Relaxed crystal structures

Cu2HgSe2 (P21/c), relaxed in r2SCAN+rVV10:
{"group": "P2_1/c", "cell": {"a": 7.721, "b": 4.119, "c": 7.8, "beta": 123.21}, "sites": [["Hg", "2a", 0, 0, 0], ["Cu", "4e", 0.5343, 0.9304, 0.3666], ["Se", "4e", 0.2765, 0.3427, 0.2877]]}

AgCu2Se2 (P-4m2), relaxed in r2SCAN+rVV10:
{"group": "P-4m2", "cell": {"a": 3.88, "c": 6.598}, "sites": [["Ag", "1d", 0, 0, 0.5], ["Cu", "1a", 0, 0, 0], ["Cu", "1b", 0.5, 0.5, 0], ["Se", "2g", 0, 0.5, 0.2242]]}

AgCu2Se2 (P21/c), relaxed in r2SCAN+rVV10:
{"group": "P2_1/c", "cell": {"a": 6.759, "b": 3.97, "c": 7.65, "beta": 115.18}, "sites": [["Ag", "2a", 0, 0, 0], ["Cu", "4e", 0.4804, 0.8303, 0.3484], ["Se", "4e", 0.2605, 0.3283, 0.3032]]}

AgCu2Se2 (Pmma), relaxed in r2SCAN+rVV10:
{"group": "Pmma", "cell": {"a": 5.469, "b": 5.629, "c": 6.058}, "sites": [["Ag", "2e", 0.25, 0, 0.3321], ["Cu", "4g", 0, 0.2777, 0], ["Se", "2e", 0.25, 0, 0.7709], ["Se", "2f", 0.25, 0.5, 0.2672]]}

AgCu2Se2 (Pmma), relaxed in r2SCAN:
{"group": "Pmma", "cell": {"a": 5.509, "b": 5.627, "c": 6.155}, "sites": [["Ag", "2e", 0.25, 0, 0.3382], ["Cu", "4g", 0, 0.2754, 0], ["Se", "2e", 0.25, 0, 0.7733], ["Se", "2f", 0.25, 0.5, 0.2597]]}

NaCu2Se2 (I4/mmm), relaxed in r2SCAN+rVV10:
{"group": "I4/mmm", "cell": {"a": 3.767, "c": 13.43}, "sites": [["Na", "2a", 0, 0, 0], ["Cu", "4d", 0, 0.5, 0.25], ["Se", "4e", 0, 0, 0.3659]]}

NaCu2Se2 (Amm2), relaxed in r2SCAN+rVV10:
{"group": "Amm2", "cell": {"a": 3.838, "b": 3.822, "c": 13.325}, "sites": [["Na", "2a", 0, 0, 0], ["Cu", "2a", 0, 0, 0.2841], ["Cu", "2b", 0.5, 0, 0.781], ["Se", "2a", 0, 0, 0.6716], ["Se", "2b", 0.5, 0, 0.3995]]}

PbCu2Se2 (Pnma), relaxed in r2SCAN+rVV10:
{"group": "Pnma", "cell": {"a": 9.638, "b": 4.035, "c": 10.335}, "sites": [["Pb", "4c", 0.2582, 0.25, 0.3104], ["Cu", "4c", 0.0517, 0.25, 0.5773], ["Cu", "4c", 0.0569, 0.25, 0.0519], ["Se", "4c", 0.4784, 0.25, 0.6853], ["Se", "4c", 0.3183, 0.25, 0.0274]]}

Cu2AuSe2 (P21/c), relaxed in r2SCAN+rVV10:
{"group": "P2_1/c", "cell": {"a": 6.86, "b": 4.151, "c": 7.715, "beta": 121.53}, "sites": [["Au", "2a", 0, 0, 0], ["Cu", "4e", 0.4779, 0.8491, 0.3398], ["Se", "4e", 0.2651, 0.3373, 0.2929]]}

TlCu2Se2 (P-3m1), relaxed in r2SCAN+rVV10:
{"group": "P-3m1", "cell": {"a": 3.977, "c": 7.789}, "sites": [["Tl", "1a", 0, 0, 0], ["Cu", "2d", "1/3", "2/3", 0.3898], ["Se", "2d", "1/3", "2/3", 0.7067]]}
